Computed properties of Nb3Mn5Co3Ga (P3m1)

Nb3Mn5Co3Ga was built from Nb3Mn5Co3Al (P3m1; itself a constructed crystal) by replacing Al by Ga.

Our DFT code relaxed the cell in r2SCAN, with our DFT code's soft PAW datasets, plane waves to 500 eV, Gaussian smearing of 0.1 eV. A copy was also relaxed with the hybrid HSE06 (our DFT code) and PBEsol (our DFT code).

Computing times, on virtual CPUs of a shared AMD EPYC server
Method | k-points | One run
r2SCAN (our DFT code) | 8×8×4 | 97 s on 1 CPU
PBEsol (our DFT code) | 8×8×4 | 41 s on 1 CPU
r2SCAN (our DFT code, second run) | 8×8×4 | 69 s on 1 CPU
OFR2 (VASP) | 8×8×4 | not given
HSE06 (our DFT code) | 8×8×4 | 95 s on 8 CPUs
HSEsol (our DFT code) | 8×8×4 | 98 s on 8 CPUs
One run is the wall time to compute the 12-atom cell from scratch, at fixed geometry with those k-points, plus any analysis of its bands, orbitals and charges, which differs between methods.

The properties listed below are for a state with no moment on Co or Mn. The formation energy's elemental references include antiferromagnetic fcc Mn. HSE06 tends to make a metal's bands too wide and its moments too large, so a GGA is often nearer to measurement. The density of states is a broadened average over interpolated bands, and can be 20% or more from the value at the Fermi level itself.

The crystal is trigonal (P3m1). Its primitive cell in extended XYZ format, in Å:
12
Lattice="4.7194 0 0 -2.3597 4.0872 0 0 0 7.7183" pbc="T T T"
Ga 0 2.725 6.794
Mn 2.36 1.362 3.297
Mn 2.36 1.362 7.181
Mn 3.582 0.657 5.32
Mn 2.36 2.774 5.32
Mn 1.137 0.657 5.32
Co 1.161 2.054 1.43
Co 0 4.066 1.43
Co -1.161 2.054 1.43
Nb 0 0 0
Nb 0 0 2.856
Nb 0 2.725 3.934

Property | r2SCAN | HSE06 | PBEsol
Formation energy (eV/atom) | 0.055 | n/a | −0.226
Volume per atom (Å³) | 12.41 | 12.21 | 12.25
Bulk modulus (GPa) | 252 | n/a | 256
Density of states within 0.4 eV of E_F (states/eV per atom) | 1.13 | 0.67 | 1.20
Shear modulus (GPa) | 90 | n/a | 96
Debye temperature from elasticity (K) | 459 | n/a | 471

It has no band gap in r2SCAN, and the states at the Fermi level are mainly Mn d and Co d. It has none in HSE06 or HSEsol either.

At 0 K, PBEsol finds no imaginary vibration at the zone centre. In r2SCAN it is unstable against its elements.